Relaxed structures from a DFT study of a vacancy of O next to interstitial H in HfZrO4 (Pc); polar orthorhombic phase, Hf and Zr in alternate (001) planes, on the O site with 1 Hf and 2 Zr at a mean 2.11 Å

They can include metastable forms, forms that only their symmetry keeps from distorting, and reference structures, such as a clean host or a free molecule. Many lattices were held, and may come from another functional. Learned potentials proposed many of the starting structures, and made any amorphous part.

A supercell with the defect (1 H, 24 Hf, 95 O and 24 Zr atoms, charge -2, net moment 1 μB), relaxed in HSE06:
144
Lattice="-5.2731 -10.1022 5.0861 -5.25 5.0511 -10.1482 5.2808 -5.0511 -10.1641" pbc="T T T"
Zr -0.137 -1.175 -17.782
O -1.387 -4.879 -16.524
O -1.394 0.174 -16.518
O -0.708 -2.21 -15.99
Hf 0.179 -3.917 -15.326
Hf -2.444 -6.235 -15.237
Hf -2.399 -1.161 -15.215
O -3.82 -5.244 -13.964
O -1.202 -4.864 -14.016
O -3.818 -0.212 -13.957
O -1.222 0.188 -13.996
H 0.839 -2.732 -13.83
O -4.56 -7.929 -13.428
O -1.918 -7.225 -13.436
O -4.535 -2.879 -13.417
O -1.852 -2.239 -13.44
Zr -2.782 -8.908 -12.682
Zr -5.402 -6.253 -12.658
Zr -0.138 -6.164 -12.688
Zr -2.764 -3.879 -12.696
Zr -2.732 1.147 -12.698
Zr 2.22 -3.69 -12.57
Zr -0.03 -1.456 -12.566
O -4.046 -10.291 -11.409
O -1.414 -9.933 -11.41
O 1.288 -5.362 -11.368
O -4.039 -5.23 -11.398
O -1.435 -4.917 -11.412
O 3.892 -4.839 -11.445
O -4.023 -0.178 -11.419
O -1.372 0.187 -11.401
O -3.348 -7.911 -10.88
O -0.713 -7.261 -10.872
O -3.319 -2.851 -10.876
O -5.963 -2.194 -10.864
O -3.326 2.188 -10.858
O -5.952 -7.25 -10.823
O -0.692 -2.124 -10.662
O 2.033 -2.947 -10.559
Hf 0.19 -8.92 -10.151
Hf 2.84 -6.199 -10.187
Hf 0.203 -3.882 -10.206
Hf -5.069 1.189 -10.162
Hf -2.452 -11.3 -10.136
Hf -5.089 -8.967 -10.107
Hf -2.447 -6.251 -10.131
Hf -5.064 -3.876 -10.146
Hf -2.44 -1.152 -10.139
O -3.793 -10.274 -8.885
O -1.175 -9.922 -8.893
O 1.426 -5.264 -8.876
O -3.821 -5.235 -8.877
O -6.431 -4.872 -8.877
O -1.21 -4.869 -8.896
O 4.067 -4.863 -8.913
O -3.839 -0.175 -8.895
O -6.454 0.18 -8.904
O -1.198 0.204 -8.883
O -1.9 -12.275 -8.37
O 3.345 -7.228 -8.364
O -7.185 -2.181 -8.358
O -4.563 2.179 -8.361
O -4.547 -7.928 -8.331
O 0.699 -7.934 -8.333
O -7.181 -7.221 -8.314
O -1.918 -7.24 -8.337
O -4.557 -2.879 -8.348
O 0.666 -2.906 -8.25
O -1.973 -2.139 -8.291
Zr -0.157 -11.301 -7.618
Zr -2.777 -8.946 -7.603
Zr 2.476 -8.898 -7.629
Zr -5.401 -6.242 -7.595
Zr -0.148 -6.214 -7.618
Zr -8.03 -3.874 -7.603
Zr -2.77 -3.86 -7.6
Zr 2.453 -3.865 -7.638
Zr -5.418 -1.194 -7.636
Zr -0.167 -1.198 -7.605
Zr -2.776 1.185 -7.629
O -4.041 -0.204 -6.355
O -3.97 -10.31 -6.283
O 1.242 -10.288 -6.342
O -1.372 -9.902 -6.332
O -9.287 -5.243 -6.331
O -4.035 -5.224 -6.321
O 1.23 -5.233 -6.325
O -6.662 -4.867 -6.324
O -1.406 -4.874 -6.335
O -1.424 0.184 -6.348
O -0.702 -12.269 -5.78
O -3.35 -7.904 -5.792
O 1.923 -7.909 -5.795
O -5.97 -7.245 -5.776
O -0.711 -7.239 -5.777
O -8.618 -2.863 -5.795
O 1.931 -2.867 -5.771
O -3.348 -2.85 -5.77
O -5.99 -2.198 -5.809
O -0.731 -2.2 -5.779
O -3.362 2.187 -5.846
Hf 0.163 -13.99 -5.11
Hf -5.078 -8.954 -5.084
Hf 0.198 -8.925 -5.083
Hf -7.708 -6.228 -5.069
Hf -2.446 -6.23 -5.066
Hf -5.071 -3.855 -5.053
Hf 0.194 -3.864 -5.066
Hf -2.422 -11.255 -5.024
Hf -2.442 -1.146 -5.039
O -1.118 0.089 -3.886
O -3.84 -10.285 -3.781
O -1.192 -9.915 -3.802
O -9.1 -5.229 -3.811
O -3.827 -5.219 -3.801
O -6.459 -4.865 -3.802
O -1.193 -4.872 -3.816
O -3.88 -0.078 -3.819
O -4.563 -7.92 -3.27
O -7.204 -7.217 -3.265
O -1.93 -7.231 -3.262
O 0.711 -2.879 -3.27
O -4.564 -2.834 -3.263
O -1.951 -2.175 -3.255
O -1.934 -12.237 -3.176
Zr -2.801 -8.918 -2.512
Zr -5.431 -6.241 -2.525
Zr -0.15 -6.237 -2.543
Zr -2.798 -3.852 -2.518
Zr -0.16 -1.162 -2.546
O -4.058 -5.24 -1.253
O -1.41 -4.878 -1.272
O -4.057 -10.29 -1.241
O -1.416 -9.918 -1.242
O -3.349 -7.902 -0.72
O -5.991 -7.263 -0.725
O -3.331 -2.899 -0.681
O -0.724 -2.197 -0.733
Hf -2.441 -11.292 0.018
Hf -5.097 -8.939 0.02
Hf -2.458 -6.219 -0.003
O -3.794 -10.273 1.273
O -3.831 -5.239 1.268
O -4.559 -7.932 1.812
